Relaxed structures from a DFT study of interstitial Co at the coherent twin boundary on (111) in Si (Fd-3m)

They can include metastable forms and reference structures, such as a clean host or a free molecule. Learned potentials proposed many of the starting structures, and made any amorphous part.

A guest at one site (CoSi288, charge +1, net moment 2 μB), relaxed in r2SCAN:
289
Lattice="11.5496 -6.6682 0 0 13.3363 0 0 0 37.7546" pbc="T T T"
Si 11.547 -6.667 2.331
Si 9.617 -3.331 2.323
Si 3.85 -0.023 2.33
Si 7.703 0.002 2.331
Si 1.925 3.337 2.334
Si 5.774 3.337 2.334
Si 9.632 3.337 2.323
Si -0.001 6.665 2.329
Si 3.85 6.672 2.331
Si 7.7 6.665 2.329
Si 1.922 9.996 2.33
Si 5.778 9.996 2.329
Si 11.544 -4.438 3.102
Si 5.782 -1.119 3.112
Si 9.625 -1.112 3.117
Si 3.849 2.199 3.104
Si 7.706 2.23 3.102
Si 11.548 2.217 3.118
Si 1.927 5.56 3.117
Si 5.772 5.56 3.117
Si 9.625 5.556 3.117
Si 3.85 8.894 3.119
Si 7.701 8.885 3.118
Si 1.918 12.217 3.112
Si 11.521 -4.392 5.453
Si 5.793 -1.134 5.469
Si 9.617 -1.103 5.473
Si 11.545 2.215 5.475
Si 3.852 2.272 5.452
Si 7.731 2.277 5.453
Si 1.921 5.577 5.472
Si 5.778 5.578 5.472
Si 9.632 5.565 5.473
Si 3.85 8.901 5.475
Si 7.705 8.883 5.475
Si 1.906 12.203 5.469
Si 9.633 -5.554 6.269
Si 3.85 -2.213 6.271
Si 7.712 -2.238 6.266
Si 1.818 1.085 6.255
Si 5.883 1.086 6.252
Si 9.617 1.114 6.269
Si 11.537 4.429 6.266
Si -0.001 4.478 6.274
Si 3.85 4.48 6.265
Si 7.7 4.479 6.275
Si 1.926 7.792 6.27
Si 5.774 7.792 6.27
Co 3.849 1.121 7.449
Si 9.632 -5.558 8.625
Si 7.7 -2.255 8.62
Si 11.536 -2.205 8.628
Si 1.815 1.137 8.642
Si 5.883 1.138 8.639
Si 9.616 1.11 8.625
Si 3.85 4.435 8.622
Si 7.713 4.464 8.628
Si 1.926 7.769 8.624
Si 5.773 7.769 8.624
Si -0.001 11.081 8.619
Si 3.849 11.081 8.628
Si 9.632 -3.342 9.425
Si 7.728 -0.053 9.446
Si 3.847 -0.047 9.443
Si 11.544 0.009 9.423
Si 9.617 3.326 9.425
Si 1.905 3.357 9.429
Si 5.794 3.357 9.429
Si 11.518 6.614 9.446
Si 3.849 6.658 9.422
Si 7.704 6.678 9.423
Si 1.921 9.983 9.426
Si 5.778 9.984 9.426
Si 5.776 -3.335 11.8
Si 9.627 -3.335 11.801
Si 3.85 0.019 11.81
Si 7.706 -0.01 11.815
Si 1.921 3.344 11.804
Si 5.778 3.344 11.804
Si 9.622 3.333 11.801
Si -0.001 6.673 11.798
Si 3.85 6.668 11.797
Si 7.7 6.674 11.798
Si 11.542 6.658 11.815
Si 1.923 10.002 11.8
Si 9.622 -5.555 12.594
Si 3.849 -2.218 12.579
Si 7.7 -2.231 12.597
Si 11.545 -2.215 12.591
Si 1.914 1.121 12.586
Si 5.785 1.121 12.587
Si 9.627 1.113 12.594
Si 3.849 4.449 12.59
Si 11.548 4.437 12.597
Si 7.703 4.453 12.591
Si 1.926 7.78 12.588
Si 5.773 7.78 12.589
Si 9.624 -5.556 14.948
Si 3.85 -2.217 14.938
Si 7.7 -2.226 14.95
Si 1.925 1.113 14.944
Si 5.775 1.113 14.944
Si 9.625 1.112 14.948
Si -0.001 4.448 14.945
Si 3.85 4.446 14.945
Si 7.7 4.448 14.945
Si 1.925 7.78 14.943
Si 5.774 7.78 14.943
Si 0 11.11 14.95
Si 1.924 -1.111 15.726
Si 5.775 -1.111 15.726
Si 9.624 -1.111 15.73
Si -0.001 2.225 15.727
Si 3.85 2.224 15.727
Si 7.7 2.225 15.727
Si 1.925 5.558 15.728
Si 5.774 5.558 15.728
Si 9.625 5.557 15.73
Si 0.001 8.889 15.732
Si 3.85 8.894 15.723
Si 7.698 8.889 15.732
Si 7.699 -4.446 18.087
Si 1.925 -1.11 18.083
Si 5.774 -1.11 18.083
Si 9.625 -1.111 18.086
Si 0.001 2.224 18.084
Si 3.85 2.223 18.084
Si 7.699 2.224 18.084
Si 1.925 5.558 18.085
Si 5.775 5.558 18.085
Si 9.625 5.557 18.086
Si 0.001 8.89 18.087
Si 3.85 8.894 18.081
Si 5.774 -3.333 18.868
Si 9.625 -3.334 18.868
Si 0 0.001 18.867
Si 3.85 0 18.868
Si 7.699 0.001 18.868
Si 1.925 3.335 18.868
Si 5.774 3.335 18.868
Si 9.625 3.334 18.868
Si 0 6.668 18.87
Si 3.85 6.67 18.866
Si 7.699 6.668 18.87
Si 1.925 10.003 18.868
Si 5.774 -3.333 21.224
Si 9.625 -3.334 21.225
Si 0 0.001 21.224
Si 3.85 0 21.225
Si 7.699 0.001 21.224
Si 1.925 3.335 21.225
Si 5.775 3.335 21.225
Si 9.625 3.334 21.225
Si 0 6.668 21.226
Si 3.85 6.67 21.223
Si 7.7 6.668 21.226
Si 1.925 10.003 21.224
Si 9.625 -5.557 22.008
Si 3.85 -2.222 22.009
Si 7.7 -2.222 22.007
Si 1.925 1.112 22.008
Si 5.775 1.112 22.008
Si 9.624 1.111 22.008
Si 0 4.445 22.009
Si 3.85 4.447 22.007
Si 7.699 4.445 22.009
Si 1.925 7.78 22.008
Si 5.775 7.78 22.008
Si 0 11.114 22.007
Si 9.625 -5.557 24.365
Si 3.85 -2.222 24.365
Si 7.7 -2.222 24.364
Si 1.925 1.112 24.365
Si 5.775 1.112 24.365
Si 9.625 1.112 24.365
Si 0 4.446 24.365
Si 3.85 4.446 24.364
Si 7.7 4.446 24.365
Si 1.925 7.78 24.364
Si 5.775 7.78 24.364
Si 0 11.114 24.364
Si 7.7 -4.445 25.147
Si 1.925 -1.111 25.147
Si 5.775 -1.111 25.147
Si 9.625 -1.111 25.147
Si 0 2.223 25.148
Si 3.85 2.223 25.147
Si 7.7 2.223 25.148
Si 1.925 5.557 25.147
Si 5.775 5.557 25.147
Si 9.625 5.557 25.147
Si 0 8.891 25.147
Si 3.85 8.891 25.147
Si 7.7 -4.445 27.502
Si 1.925 -1.111 27.502
Si 5.775 -1.111 27.502
Si 9.625 -1.111 27.502
Si 0 2.223 27.502
Si 3.85 2.223 27.501
Si 7.7 2.223 27.502
Si 1.925 5.557 27.502
Si 5.775 5.557 27.502
Si 9.625 5.557 27.502
Si 0 8.891 27.502
Si 3.85 8.891 27.502
Si 5.775 -3.334 28.288
Si 9.625 -3.334 28.288
Si 0 0 28.289
Si 3.85 0.001 28.288
Si 7.7 0 28.289
Si 1.925 3.334 28.288
Si 5.775 3.334 28.288
Si 9.625 3.334 28.288
Si 0 6.669 28.288
Si 3.85 6.668 28.288
Si 7.7 6.669 28.288
Si 1.925 10.003 28.288
Si 5.775 -3.334 30.664
Si 9.625 -3.334 30.664
Si 0 0 30.664
Si 3.85 0.001 30.663
Si 7.7 0 30.664
Si 1.925 3.334 30.664
Si 5.775 3.334 30.664
Si 9.625 3.334 30.664
Si 0 6.668 30.663
Si 3.85 6.668 30.664
Si 7.7 6.668 30.663
Si 1.925 10.003 30.664
Si 1.926 -1.111 31.45
Si 5.775 -1.111 31.45
Si 1.925 5.557 31.45
Si 5.775 5.557 31.45
Si 3.85 8.891 31.45
Si 7.7 -4.445 31.45
Si 9.626 -1.111 31.451
Si 0.001 2.223 31.45
Si 3.85 2.223 31.45
Si 7.7 2.223 31.45
Si 9.624 5.557 31.451
Si 0 8.891 31.45
Si 7.7 -4.445 33.804
Si 1.926 -1.111 33.804
Si 5.774 -1.111 33.804
Si 9.626 -1.112 33.805
Si 0 2.222 33.805
Si 3.85 2.223 33.805
Si 7.699 2.222 33.805
Si 1.925 5.557 33.804
Si 5.775 5.557 33.804
Si 9.624 5.556 33.805
Si 0 8.891 33.804
Si 3.85 8.89 33.804
Si 9.625 -5.557 34.587
Si 3.85 -2.223 34.588
Si 7.699 -2.222 34.586
Si 1.926 1.111 34.588
Si 5.774 1.111 34.588
Si 9.625 1.111 34.587
Si 0.001 4.444 34.589
Si 3.85 4.446 34.586
Si 7.699 4.444 34.589
Si 1.925 7.779 34.587
Si 5.775 7.779 34.587
Si 0.001 11.115 34.586
Si 9.624 -5.557 36.943
Si 7.698 -2.221 36.941
Si 1.925 1.111 36.946
Si 5.774 1.111 36.946
Si 9.625 1.111 36.943
Si 0.001 4.444 36.946
Si 3.85 4.448 36.943
Si 7.699 4.444 36.946
Si 1.924 7.779 36.943
Si 5.775 7.779 36.943
Si 0.002 11.115 36.941
Si 3.85 11.11 36.944
Si 5.776 -3.335 37.727
Si 9.622 -3.333 37.724
Si 0 0.001 37.728
Si 3.85 -0.003 37.727
Si 7.7 0.001 37.728
Si 1.929 3.334 37.729
Si 5.771 3.334 37.73
Si 9.628 3.335 37.723
Si 0 6.667 37.727
Si 3.85 6.67 37.728
Si 7.7 6.667 37.727
Si 1.924 10.001 37.727

A guest at one site (CoSi288, charge +1, net moment 2 μB), relaxed in r2SCAN:
289
Lattice="11.5496 -6.6682 0 0 13.3363 0 0 0 37.7546" pbc="T T T"
Si 5.777 -3.336 2.326
Si 9.624 -3.328 2.322
Si 0.002 -0.002 2.337
Si 3.864 -0.004 2.318
Si 7.702 -0.001 2.334
Si 1.934 3.341 2.315
Si 5.781 3.335 2.324
Si 9.622 3.32 2.314
Si 0.002 6.659 2.323
Si 3.851 6.666 2.334
Si 7.694 6.663 2.323
Si 1.935 9.989 2.315
Si 7.705 -4.45 3.1
Si 5.78 -1.117 3.12
Si 9.626 -1.109 3.122
Si 0.008 2.237 3.096
Si 3.854 2.219 3.095
Si 7.7 2.223 3.121
Si 9.617 5.541 3.096
Si 1.926 5.556 3.122
Si 5.773 5.553 3.122
Si 0.004 8.887 3.092
Si 3.856 8.889 3.12
Si 1.938 12.214 3.091
Si 3.897 2.221 5.445
Si 0.021 8.838 5.441
Si 1.953 12.191 5.444
Si 5.776 -1.114 5.478
Si 9.607 -1.098 5.48
Si 7.708 2.235 5.479
Si 0.039 2.324 5.451
Si 1.924 5.547 5.48
Si 9.578 5.469 5.451
Si 5.753 5.564 5.479
Si 3.852 8.898 5.478
Si 7.692 8.89 5.452
Co 0.002 -0.001 5.895
Si 9.594 -5.522 6.311
Si 3.857 -2.221 6.301
Si 7.698 -2.229 6.275
Si 11.529 -2.171 6.311
Si 5.796 1.105 6.274
Si 9.625 1.121 6.273
Si 1.974 1.202 6.305
Si 11.51 4.342 6.305
Si 3.841 4.434 6.274
Si 7.653 4.448 6.308
Si 1.943 7.767 6.274
Si 5.773 7.783 6.276
Si 7.693 -2.221 8.631
Si 5.776 1.116 8.63
Si 9.624 1.113 8.63
Si 3.849 4.446 8.63
Si 1.923 7.778 8.629
Si 5.77 7.786 8.631
Si 9.61 -5.545 8.661
Si 3.844 -2.218 8.65
Si 11.545 -2.218 8.657
Si 1.934 1.129 8.656
Si 7.695 4.45 8.655
Si 11.542 4.429 8.656
Si 11.547 -6.666 9.416
Si 5.773 -3.332 9.428
Si 9.616 -3.319 9.44
Si 3.856 0.005 9.431
Si 7.698 0.002 9.42
Si 11.547 0.009 9.431
Si 1.926 3.35 9.441
Si 5.769 3.334 9.43
Si 9.614 3.328 9.44
Si 3.848 6.669 9.42
Si 7.685 6.672 9.437
Si 1.926 9.996 9.433
Si 5.772 -3.331 11.803
Si 9.62 -3.329 11.812
Si -0.001 0.001 11.799
Si 3.85 0.004 11.806
Si 7.698 0.002 11.798
Si 11.547 0.006 11.805
Si 1.922 3.341 11.813
Si 5.77 3.335 11.805
Si 9.618 3.334 11.812
Si 3.849 6.67 11.798
Si 7.695 6.672 11.81
Si 1.924 10.002 11.807
Si 9.624 -5.555 12.589
Si 3.847 -2.22 12.591
Si 7.694 -2.218 12.593
Si 11.546 -2.216 12.595
Si 1.923 1.114 12.589
Si 5.775 1.113 12.591
Si 9.62 1.111 12.593
Si 3.849 4.45 12.594
Si 7.694 4.448 12.594
Si 11.547 4.446 12.589
Si 1.925 7.779 12.592
Si 5.769 7.783 12.592
Si 9.624 -5.556 14.945
Si 3.848 -2.22 14.946
Si 7.697 -2.22 14.947
Si 11.547 -2.22 14.949
Si 1.923 1.113 14.945
Si 5.774 1.113 14.946
Si 9.622 1.112 14.947
Si 3.849 4.449 14.948
Si 7.697 4.448 14.948
Si 11.548 4.448 14.944
Si 1.924 7.781 14.946
Si 5.772 7.782 14.946
Si 7.698 -4.444 15.726
Si 11.548 -4.444 15.728
Si 1.923 -1.109 15.728
Si 5.772 -1.109 15.729
Si 9.622 -1.11 15.731
Si 3.848 2.224 15.726
Si 7.698 2.225 15.729
Si 11.548 2.224 15.726
Si 1.923 5.559 15.73
Si 5.773 5.56 15.73
Si 9.623 5.558 15.728
Si 3.848 8.893 15.729
Si 7.699 -4.444 18.083
Si 1.924 -1.11 18.085
Si 5.773 -1.11 18.085
Si 9.623 -1.11 18.086
Si -0.001 2.224 18.085
Si 3.849 2.224 18.083
Si 7.699 2.224 18.085
Si 1.924 5.558 18.086
Si 5.774 5.559 18.086
Si 9.624 5.558 18.085
Si -0.001 8.893 18.083
Si 3.849 8.893 18.085
Si 11.548 -6.667 18.868
Si 5.774 -3.333 18.867
Si 9.623 -3.333 18.868
Si 3.848 0.002 18.868
Si 7.698 0.002 18.868
Si 11.548 0.002 18.868
Si 1.924 3.335 18.867
Si 5.773 3.335 18.867
Si 9.624 3.335 18.867
Si 3.849 6.67 18.868
Si 7.699 6.67 18.868
Si 1.923 10.004 18.868
Si 5.775 -3.333 21.224
Si 9.624 -3.333 21.224
Si 0 0.001 21.224
Si 3.849 0.001 21.224
Si 7.699 0.001 21.224
Si 1.925 3.335 21.224
Si 5.774 3.335 21.224
Si 9.624 3.335 21.224
Si -0.001 6.67 21.224
Si 3.849 6.669 21.224
Si 7.699 6.669 21.224
Si 1.924 10.003 21.224
Si 9.624 -5.556 22.007
Si 3.849 -2.222 22.006
Si 7.699 -2.222 22.007
Si 1.924 1.112 22.007
Si 5.774 1.112 22.007
Si 9.624 1.112 22.007
Si -0.001 4.446 22.006
Si 3.849 4.446 22.007
Si 7.699 4.446 22.006
Si 1.924 7.781 22.007
Si 5.774 7.78 22.007
Si -0.001 11.115 22.007
Si 9.625 -5.556 24.363
Si 3.85 -2.222 24.363
Si 7.7 -2.222 24.363
Si 1.925 1.112 24.363
Si 5.775 1.112 24.363
Si 9.625 1.112 24.363
Si 0 4.446 24.363
Si 3.85 4.446 24.363
Si 7.7 4.446 24.362
Si 1.925 7.78 24.363
Si 5.775 7.78 24.363
Si 0 11.114 24.363
Si 7.7 -4.445 25.145
Si 1.925 -1.111 25.145
Si 5.775 -1.111 25.145
Si 9.625 -1.111 25.145
Si 0 2.223 25.145
Si 3.85 2.223 25.145
Si 7.7 2.223 25.145
Si 1.925 5.557 25.145
Si 5.775 5.557 25.145
Si 9.625 5.557 25.145
Si 0 8.891 25.145
Si 3.85 8.891 25.145
Si 7.701 -4.445 27.499
Si 1.926 -1.111 27.499
Si 5.776 -1.111 27.499
Si 9.626 -1.111 27.499
Si 0.001 2.223 27.499
Si 3.851 2.223 27.499
Si 7.701 2.223 27.499
Si 1.926 5.557 27.499
Si 5.776 5.557 27.499
Si 9.626 5.557 27.499
Si 0.001 8.891 27.5
Si 3.851 8.891 27.499
Si 5.776 -3.334 28.286
Si 9.625 -3.334 28.286
Si 0.001 0 28.285
Si 3.851 0 28.286
Si 7.701 0 28.285
Si 1.926 3.334 28.286
Si 5.775 3.334 28.286
Si 9.626 3.334 28.286
Si 0.001 6.668 28.286
Si 3.851 6.668 28.285
Si 7.701 6.668 28.286
Si 1.926 10.002 28.286
Si 5.776 -3.335 30.661
Si 9.626 -3.335 30.661
Si 0.002 -0.001 30.66
Si 3.851 -0.001 30.661
Si 7.701 -0.001 30.659
Si 1.926 3.333 30.661
Si 5.776 3.333 30.661
Si 9.626 3.334 30.661
Si 0.001 6.668 30.661
Si 3.851 6.667 30.659
Si 7.701 6.668 30.661
Si 1.926 10.001 30.661
Si 7.701 -4.446 31.448
Si 1.927 -1.112 31.447
Si 5.777 -1.112 31.446
Si 9.626 -1.112 31.445
Si 0.002 2.221 31.447
Si 3.851 2.222 31.448
Si 7.701 2.222 31.446
Si 1.927 5.556 31.446
Si 5.777 5.557 31.445
Si 9.627 5.557 31.447
Si 0.002 8.891 31.448
Si 3.852 8.89 31.446
Si 7.701 -4.447 33.803
Si 1.927 -1.113 33.801
Si 5.777 -1.112 33.8
Si 9.626 -1.114 33.799
Si 0.001 2.22 33.801
Si 3.851 2.221 33.803
Si 7.702 2.221 33.8
Si 1.927 5.555 33.799
Si 5.777 5.556 33.799
Si 9.627 5.556 33.801
Si 0.002 8.89 33.803
Si 3.852 8.889 33.8
Si 9.627 -5.558 34.586
Si 3.853 -2.225 34.58
Si 7.701 -2.223 34.584
Si 1.926 1.109 34.585
Si 5.778 1.11 34.583
Si 9.626 1.108 34.582
Si 0.002 4.444 34.58
Si 3.853 4.446 34.582
Si 7.702 4.444 34.58
Si 1.927 7.777 34.582
Si 5.776 7.778 34.584
Si 0.002 11.114 34.585
Si 9.625 -5.558 36.943
Si 3.855 -2.226 36.935
Si 7.701 -2.222 36.941
Si 1.927 1.109 36.942
Si 5.779 1.11 36.939
Si 9.626 1.105 36.938
Si 0.003 4.443 36.935
Si 3.855 4.447 36.938
Si 7.702 4.443 36.935
Si 1.927 7.774 36.938
Si 5.775 7.777 36.941
Si 0.003 11.112 36.942
Si 5.778 -3.336 37.724
Si 9.627 -3.333 37.721
Si 0.001 0 37.729
Si 3.854 -0.004 37.718
Si 7.701 -0.001 37.73
Si 1.93 3.335 37.716
Si 5.779 3.333 37.722
Si 9.626 3.328 37.715
Si 0.002 6.664 37.722
Si 3.851 6.667 37.73
Si 7.7 6.664 37.722
Si 1.93 9.998 37.716

A guest at one site (CoSi288, charge +1, net moment 2 μB), relaxed in r2SCAN:
289
Lattice="11.5496 -6.6682 0 0 13.3363 0 0 0 37.7546" pbc="T T T"
Si 3.852 -0.002 2.35
Si 0.002 6.666 2.35
Si 5.777 -3.336 2.351
Si 9.627 -3.336 2.351
Si 0.002 -0.002 2.35
Si 7.702 -0.002 2.351
Si 1.927 3.332 2.35
Si 5.777 3.332 2.351
Si 9.627 3.332 2.35
Si 3.852 6.666 2.35
Si 7.702 6.666 2.35
Si 1.927 10 2.351
Si 7.702 -4.448 3.133
Si 1.927 -1.113 3.133
Si 5.777 -1.113 3.134
Si 9.627 -1.113 3.133
Si 0.003 2.221 3.134
Si 3.852 2.221 3.133
Si 7.702 2.221 3.133
Si 1.927 5.555 3.134
Si 5.777 5.555 3.133
Si 9.627 5.555 3.134
Si 0.002 8.889 3.133
Si 3.852 8.889 3.133
Si 7.701 -4.447 5.49
Si 1.926 -1.113 5.49
Si 5.776 -1.113 5.49
Si 9.626 -1.113 5.49
Si 0.001 2.221 5.49
Si 3.851 2.221 5.49
Si 7.701 2.221 5.49
Si 1.926 5.555 5.49
Si 5.776 5.555 5.489
Si 9.626 5.555 5.49
Si 0.001 8.889 5.489
Si 3.851 8.889 5.49
Si 9.626 -5.558 6.272
Si 3.851 -2.224 6.272
Si 7.701 -2.224 6.272
Si 1.926 1.11 6.272
Si 5.776 1.11 6.272
Si 9.626 1.11 6.272
Si 0.001 4.444 6.272
Si 3.851 4.444 6.272
Si 7.701 4.444 6.272
Si 1.926 7.778 6.272
Si 5.776 7.778 6.272
Si 0.001 11.112 6.272
Si 9.625 -5.558 8.626
Si 3.85 -2.224 8.626
Si 7.7 -2.224 8.626
Si 1.925 1.111 8.626
Si 5.775 1.111 8.626
Si 9.625 1.111 8.626
Si 0 4.445 8.626
Si 3.85 4.445 8.626
Si 7.7 4.445 8.626
Si 1.925 7.779 8.626
Si 5.775 7.779 8.626
Si 0 11.113 8.626
Si 5.775 -3.335 9.412
Si 9.625 -3.335 9.412
Si 0 -0.001 9.412
Si 3.85 -0.001 9.412
Si 7.7 -0.001 9.412
Si 1.925 3.333 9.412
Si 5.775 3.333 9.412
Si 9.625 3.334 9.412
Si 0 6.667 9.412
Si 3.85 6.667 9.412
Si 7.7 6.668 9.412
Si 1.925 10.002 9.412
Si 5.774 -3.334 11.787
Si 9.624 -3.334 11.788
Si -0.001 0 11.787
Si 3.849 0 11.787
Si 7.699 0 11.787
Si 1.924 3.334 11.787
Si 5.774 3.334 11.788
Si 9.624 3.334 11.787
Si 0 6.668 11.787
Si 3.849 6.668 11.787
Si 7.699 6.668 11.787
Si 1.924 10.002 11.788
Si 9.624 -5.557 12.573
Si 3.849 -2.222 12.573
Si 7.699 -2.222 12.573
Si 1.924 1.112 12.573
Si 5.774 1.111 12.573
Si 9.624 1.112 12.573
Si -0.001 4.446 12.573
Si 3.849 4.445 12.573
Si 7.699 4.446 12.573
Si 1.924 7.779 12.573
Si 5.774 7.78 12.573
Si -0.001 11.114 12.573
Si 9.624 -5.556 14.928
Si 3.849 -2.221 14.927
Si 7.698 -2.222 14.928
Si 1.924 1.113 14.927
Si 5.773 1.112 14.927
Si 9.624 1.112 14.926
Si -0.001 4.447 14.928
Si 3.849 4.446 14.928
Si 7.699 4.447 14.928
Si 1.924 7.78 14.928
Si 5.774 7.781 14.926
Si -0.001 11.115 14.928
Si 7.698 -4.445 15.709
Si 11.548 -4.444 15.71
Si 1.924 -1.11 15.71
Si 5.773 -1.11 15.711
Si 9.623 -1.11 15.709
Si 3.848 2.223 15.71
Si 7.698 2.223 15.709
Si 11.548 2.224 15.709
Si 1.924 5.558 15.711
Si 5.773 5.558 15.709
Si 9.624 5.558 15.711
Si 3.849 8.892 15.708
Si 7.697 -4.444 18.065
Si 11.547 -4.443 18.066
Si 1.923 -1.109 18.066
Si 5.773 -1.11 18.068
Si 9.623 -1.109 18.065
Si 3.848 2.224 18.066
Si 7.697 2.224 18.064
Si 11.547 2.225 18.064
Si 1.923 5.558 18.068
Si 5.773 5.559 18.065
Si 9.623 5.559 18.068
Si 3.848 8.894 18.064
Si 5.773 -3.333 18.85
Si 9.621 -3.332 18.847
Si 11.547 0.003 18.848
Si 5.773 3.336 18.847
Si 9.621 3.334 18.848
Si 3.848 6.672 18.848
Si 7.697 6.67 18.849
Si 1.923 10.004 18.847
Si 11.548 -6.666 18.851
Si 3.848 0.002 18.852
Si 7.698 0.002 18.85
Si 1.923 3.335 18.851
Si 11.547 -6.665 21.208
Si 5.774 -3.334 21.207
Si 9.619 -3.33 21.202
Si 3.849 0.002 21.209
Si 7.699 0.003 21.207
Si 11.547 0.006 21.204
Si 1.922 3.336 21.208
Si 5.772 3.338 21.203
Si 9.619 3.333 21.204
Si 3.848 6.675 21.203
Si 7.695 6.67 21.205
Si 1.922 10.005 21.202
Si 9.619 -5.552 21.984
Si 7.696 -2.22 21.991
Si 11.544 -2.218 21.982
Si 1.924 1.112 21.995
Si 5.775 1.116 21.988
Si 9.623 1.113 21.995
Si 7.696 4.447 21.99
Si 11.543 4.445 21.982
Si 3.848 4.452 21.981
Si 1.923 7.784 21.989
Si 5.773 7.781 21.995
Si 3.848 11.113 21.987
Si 7.696 -2.22 24.349
Si 11.539 -2.208 24.336
Si 5.781 1.117 24.344
Si 7.694 4.446 24.346
Si 11.539 4.439 24.336
Si 3.852 4.461 24.334
Si 1.923 7.788 24.345
Si 9.61 7.785 24.339
Si 3.85 11.108 24.343
Si 1.922 1.114 24.357
Si 9.623 1.114 24.354
Si 5.772 7.781 24.354
Si 7.694 -4.439 25.14
Si 11.535 -4.433 25.11
Si 5.767 -1.105 25.123
Si 9.618 -1.109 25.14
Si 3.857 2.24 25.115
Si 7.702 2.227 25.141
Si 11.548 2.224 25.141
Si 1.92 5.561 25.116
Si 5.774 5.558 25.141
Si 9.621 5.562 25.118
Si 3.848 8.889 25.142
Si 1.917 12.21 25.115
Si 7.697 -4.441 27.495
Si 11.52 -4.41 27.461
Si 5.778 -1.106 27.475
Si 9.621 -1.118 27.496
Si 7.722 2.216 27.497
Si 3.897 2.312 27.468
Si 5.765 5.545 27.497
Si 1.902 5.607 27.464
Si 9.579 5.563 27.468
Si 0 8.902 27.498
Si 3.868 8.879 27.497
Si 1.885 12.124 27.468
Co 1.924 1.112 27.895
Si 5.777 -3.325 28.299
Si 9.618 -3.336 28.322
Si 3.873 -0.031 28.339
Si 7.7 -0.003 28.299
Si 11.53 0.014 28.296
Si 5.821 3.33 28.328
Si 9.633 3.348 28.296
Si 1.963 3.432 28.329
Si 11.504 6.583 28.33
Si 3.849 6.659 28.295
Si 7.676 6.676 28.297
Si 1.946 9.952 28.332
Si 5.78 -3.338 30.674
Si 9.627 -3.337 30.691
Si 3.867 -0.014 30.708
Si 7.705 -0.004 30.675
Si 1.935 3.344 30.698
Si 5.783 3.331 30.695
Si 9.628 3.332 30.673
Si 0.004 6.666 30.673
Si 3.854 6.665 30.672
Si 7.702 6.664 30.673
Si 11.546 6.651 30.699
Si 1.931 9.994 30.698
Si 5.795 -1.124 31.481
Si 9.63 -1.111 31.468
Si 0.004 2.219 31.464
Si 3.857 2.219 31.474
Si 7.709 2.216 31.47
Si 11.548 2.218 31.47
Si 9.616 5.546 31.478
Si 1.929 5.569 31.478
Si 5.778 5.558 31.469
Si 3.86 8.885 31.471
Si 7.701 8.884 31.468
Si 1.93 12.218 31.478
Si 5.782 -1.116 33.833
Si 9.628 -1.114 33.824
Si 0.006 2.218 33.821
Si 3.854 2.219 33.829
Si 7.706 2.218 33.825
Si 1.927 5.558 33.831
Si 5.778 5.555 33.824
Si 9.624 5.553 33.831
Si 0.002 8.887 33.825
Si 3.856 8.886 33.826
Si 7.702 8.887 33.824
Si 1.929 12.221 33.832
Si 9.628 -5.559 34.607
Si 7.707 -2.228 34.611
Si 1.929 1.108 34.61
Si 5.781 1.109 34.609
Si 9.629 1.107 34.611
Si 0.003 4.442 34.606
Si 3.853 4.444 34.608
Si 7.7 4.441 34.61
Si 1.929 7.78 34.61
Si 5.78 7.776 34.611
Si 0.001 11.11 34.609
Si 3.855 11.108 34.61
Si 9.628 -5.559 36.964
Si 7.704 -2.226 36.967
Si 1.928 1.109 36.966
Si 5.778 1.109 36.966
Si 9.628 1.108 36.967
Si 0.003 4.442 36.964
Si 3.853 4.443 36.965
Si 7.702 4.442 36.966
Si 1.928 7.778 36.966
Si 5.778 7.776 36.967
Si 0.002 11.111 36.966
Si 3.853 11.11 36.966
Si 5.779 -3.337 37.749
Si 9.629 -3.337 37.75
Si 0.003 -0.003 37.748
Si 3.853 -0.003 37.748
Si 7.703 -0.003 37.749
Si 1.928 3.332 37.748
Si 5.777 3.331 37.749
Si 9.627 3.331 37.749
Si 0.003 6.665 37.748
Si 3.853 6.666 37.749
Si 7.704 6.665 37.748
Si 1.928 10 37.75
